Relaxed crystal structures

Cs2Li2SnO4 (P-1), relaxed in r2SCAN:
{"group": "P-1", "cell": {"a": 6.023, "b": 6.033, "c": 9.382, "alpha": 82.35, "beta": 74.31, "gamma": 87.24}, "sites": [["Cs", "2i", 0.0546, 0.1455, 0.2792], ["Cs", "2i", 0.2808, 0.7226, 0.0161], ["Li", "2i", 0.1953, 0.5746, 0.4254], ["Li", "2i", 0.4614, 0.1668, 0.4268], ["Sn", "2i", 0.3479, 0.3231, 0.7195], ["O", "2i", 0.1039, 0.376, 0.6145], ["O", "2i", 0.2294, 0.2059, 0.9282], ["O", "2i", 0.4104, 0.8613, 0.4045], ["O", "2i", 0.4606, 0.4162, 0.2909]]}

K2Li2GeO4 (P-1), relaxed in r2SCAN:
{"group": "P-1", "cell": {"a": 5.514, "b": 5.657, "c": 8.489, "alpha": 82.75, "beta": 72.34, "gamma": 83.06}, "sites": [["K", "2i", 0.028, 0.1525, 0.2689], ["K", "2i", 0.2836, 0.7267, 0.0248], ["Li", "2i", 0.1946, 0.5922, 0.4192], ["Li", "2i", 0.4245, 0.1855, 0.439], ["Ge", "2i", 0.3523, 0.3109, 0.735], ["O", "2i", 0.1268, 0.3602, 0.6197], ["O", "2i", 0.2238, 0.1966, 0.9388], ["O", "2i", 0.3908, 0.8723, 0.3906], ["O", "2i", 0.4972, 0.4286, 0.2686]]}

Rb2Li2SnO4 (P-1), relaxed in r2SCAN:
{"group": "P-1", "cell": {"a": 5.873, "b": 5.857, "c": 9.06, "alpha": 82.21, "beta": 72.33, "gamma": 84.37}, "sites": [["Rb", "2i", 0.0483, 0.1499, 0.2801], ["Rb", "2i", 0.2797, 0.7228, 0.019], ["Li", "2i", 0.1902, 0.5834, 0.4231], ["Li", "2i", 0.4276, 0.177, 0.4382], ["Sn", "2i", 0.3527, 0.3163, 0.7305], ["O", "2i", 0.1164, 0.3589, 0.6121], ["O", "2i", 0.2234, 0.2046, 0.9486], ["O", "2i", 0.3847, 0.865, 0.4093], ["O", "2i", 0.4645, 0.4156, 0.2773]]}

Li2Ba3O4 (C2/c), relaxed in r2SCAN:
{"group": "C2/c", "cell": {"a": 10.899, "b": 8.572, "c": 6.423, "beta": 96.08}, "sites": [["Ba", "8f", 0.1399, 0.1208, 0.6264], ["Ba", "4e", 0, 0.393, 0.25], ["Li", "8f", 0.2971, 0.1302, 0.0693], ["O", "8f", 0.1112, 0.1834, 0.0121], ["O", "8f", 0.3248, 0.0643, 0.3977]]}

Na2Li2SnO4 (Cmcm), relaxed in r2SCAN:
{"group": "Cmcm", "cell": {"a": 8.354, "b": 8.275, "c": 6.537}, "sites": [["Li", "8e", 0.1543, 0, 0], ["Na", "8g", 0.3446, 0.224, 0.25], ["Sn", "4c", 0, 0.3333, 0.25], ["O", "8f", 0, 0.1851, 0.0147], ["O", "8g", 0.201, 0.4579, 0.25]]}

Rb2Li2SnO4 (P21/c), relaxed in r2SCAN:
{"group": "P2_1/n", "cell": {"a": 5.942, "b": 5.934, "c": 16.92, "beta": 92.55}, "sites": [["Rb", "4e", 0.9499, 0.1164, 0.8888], ["Rb", "4e", 0.0504, 0.6528, 0.7614], ["Li", "4e", 0.163, 0.5624, 0.9611], ["Li", "4e", 0.4274, 0.1486, 0.9609], ["Sn", "4e", 0.5513, 0.6313, 0.8829], ["O", "4e", 0.8479, 0.6012, 0.9379], ["O", "4e", 0.5701, 0.7179, 0.7732], ["O", "4e", 0.3682, 0.8372, 0.9481], ["O", "4e", 0.3527, 0.3676, 0.8888]]}

Rb2Li2SnO4 (C2/m), relaxed in r2SCAN:
{"group": "C2/m", "cell": {"a": 12.104, "b": 3.321, "c": 6.437, "beta": 109.05}, "sites": [["Rb", "4i", 0.8592, 0, 0.4382], ["Li", "4i", 0.3193, 0, 0.0142], ["Sn", "2a", 0, 0, 0], ["O", "4i", 0.1811, 0, 0.125], ["O", "4i", 0.4832, 0, 0.2038]]}

Rb2Li2SnO4 (C2/m), relaxed in HSE06:
{"group": "C2/m", "cell": {"a": 12.116, "b": 3.318, "c": 6.456, "beta": 109.28}, "sites": [["Rb", "4i", 0.8592, 0, 0.4367], ["Li", "4i", 0.3197, 0, 0.0136], ["Sn", "2a", 0, 0, 0], ["O", "4i", 0.1805, 0, 0.1241], ["O", "4i", 0.4838, 0, 0.2023]]}

Rb2Li2SnO4 (P-1), relaxed in HSE06:
{"group": "P-1", "cell": {"a": 5.9, "b": 5.901, "c": 9.079, "alpha": 82.07, "beta": 72.57, "gamma": 84.78}, "sites": [["Rb", "2i", 0.0592, 0.1501, 0.2794], ["Rb", "2i", 0.2798, 0.7254, 0.0162], ["Li", "2i", 0.1919, 0.5801, 0.4232], ["Li", "2i", 0.4418, 0.1745, 0.4337], ["Sn", "2i", 0.3499, 0.3177, 0.7303], ["O", "2i", 0.1114, 0.3665, 0.6161], ["O", "2i", 0.2252, 0.2046, 0.9469], ["O", "2i", 0.3936, 0.8657, 0.4059], ["O", "2i", 0.4663, 0.4172, 0.2792]]}
